Relaxed point defects in Ga4SnO8 (C2/m)

Each is one defect in a periodic cell, named by the atoms that it adds and removes. Nearby atoms may have rearranged, and its site needn't be the most stable one. Unless it was free, the lattice is the bulk crystal's, which may come from another functional.

One O vacancy (Ga20O39Sn5), loosely relaxed in r2SCAN:
64
Lattice="-5.3541 0 7.9573 -6.0663 7.7319 -0.0532 -6.0663 -7.7319 -0.0532" pbc="T T T"
Sn -0.009 0.002 0.007
O -7.281 -6.181 0.611
O -7.266 -3.088 0.589
O -7.269 0.001 0.602
O -7.268 3.09 0.589
O -7.281 6.186 0.611
O -11.26 0.001 1.733
O -5.21 -4.631 1.781
O -5.195 -1.542 1.777
O -5.195 1.544 1.777
O -5.212 4.633 1.782
Ga -8.068 -6.184 2.279
Ga -8.048 -3.095 2.263
Ga -8.064 0.001 2.273
Ga -8.048 3.098 2.263
Ga -8.069 6.187 2.279
O -9.018 -1.553 2.436
O -9.018 1.555 2.437
O -9.025 -4.634 2.46
O -9.025 4.637 2.459
O -2.955 0.002 2.595
Ga -10.91 -1.558 2.822
Ga -10.91 1.56 2.822
Ga -4.865 -3.083 2.913
Ga -4.89 0.001 2.914
Ga -4.867 3.086 2.914
O -6.765 -3.108 3.629
O -12.826 -1.5 3.583
O -6.782 0.002 3.634
O -12.824 1.503 3.582
O -6.766 3.111 3.629
O -10.744 -3.082 4.236
O -10.647 0.001 4.223
O -10.743 3.084 4.236
O -4.668 -1.532 4.294
O -4.669 1.537 4.295
Ga -12.46 0.001 4.91
Ga -12.653 -3.07 4.967
Ga -6.545 -1.558 5.032
Ga -6.545 1.56 5.032
Ga -12.652 3.073 4.967
O -8.496 -4.761 5.37
O -8.462 -1.595 5.378
O -8.461 1.596 5.378
O -8.496 4.764 5.367
Ga -9.35 -6.437 5.572
Ga -9.407 -3.174 5.558
Ga -9.337 0.001 5.587
Ga -9.407 3.175 5.559
Ga -9.35 6.44 5.574
O -12.338 -4.609 6.088
O -12.367 -1.496 6.087
O -12.368 1.498 6.088
O -12.337 4.611 6.088
O -6.288 0.001 6.152
O -10.229 -6.196 7.235
O -10.223 -3.087 7.223
O -10.21 0.001 7.224
O -10.224 3.089 7.223
O -10.232 6.196 7.236
Sn -11.412 -4.643 7.892
Sn -11.415 -1.541 7.901
Sn -11.415 1.543 7.901
Sn -11.414 4.643 7.893

One O vacancy (Ga20O39Sn5, charge +1, atomic moments summing to 0.7 μB), loosely relaxed in r2SCAN:
64
Lattice="-5.3541 0 7.9573 -6.0663 7.7319 -0.0532 -6.0663 -7.7319 -0.0532" pbc="T T T"
Sn -12.138 0.003 -0.04
O -7.31 -3.055 0.535
O -7.313 3.054 0.532
O -7.321 -6.193 0.605
O -7.263 0 0.573
O -7.32 6.195 0.604
O -5.232 -4.58 1.702
O -5.241 4.582 1.703
O -5.204 -1.544 1.785
O -11.23 0.002 1.821
O -5.206 1.546 1.785
Ga -8.073 -3.095 2.22
Ga -8.072 3.098 2.219
Ga -8.077 -6.187 2.302
Ga -8.081 0.001 2.254
Ga -8.075 6.19 2.302
O -9.034 -4.64 2.463
O -9.05 -1.55 2.465
O -9.047 1.552 2.467
O -9.031 4.644 2.467
O -2.968 0.001 2.571
Ga -10.947 -1.672 2.716
Ga -10.944 1.674 2.719
Ga -4.873 -3.071 2.874
Ga -4.882 0.001 2.886
Ga -4.875 3.072 2.873
O -6.775 -3.118 3.573
O -12.77 -1.483 3.563
O -6.77 0.001 3.614
O -12.772 1.49 3.564
O -6.776 3.12 3.574
O -10.736 -3.103 4.172
O -10.736 3.104 4.174
O -4.709 -1.522 4.305
O -4.709 1.521 4.303
Ga -12.622 -3.07 4.935
Ga -6.604 -1.601 4.903
Ga -6.603 1.602 4.902
Ga -12.623 3.068 4.934
Ga -12.752 -0.001 5.003
O -8.491 -1.524 5.349
O -8.466 -4.65 5.369
O -14.584 -0.001 5.393
O -8.49 1.526 5.351
O -8.464 4.649 5.37
Ga -9.436 -3.072 5.535
Ga -9.436 3.074 5.536
Ga -9.464 -6.166 5.581
Ga -9.464 6.164 5.583
O -12.322 -4.632 6.023
O -12.177 -1.5 6.014
O -12.174 1.496 6.012
O -12.327 4.631 6.022
O -6.556 -0.001 6.25
Ga -8.512 0.001 6.404
O -10.285 -6.204 7.238
O -10.218 -3.107 7.213
O -10.217 3.108 7.215
O -10.288 6.204 7.24
O -10.042 0.001 7.397
Sn -11.485 -4.623 7.848
Sn -11.489 4.62 7.846
Sn -11.372 -1.532 7.889
Sn -11.372 1.533 7.889
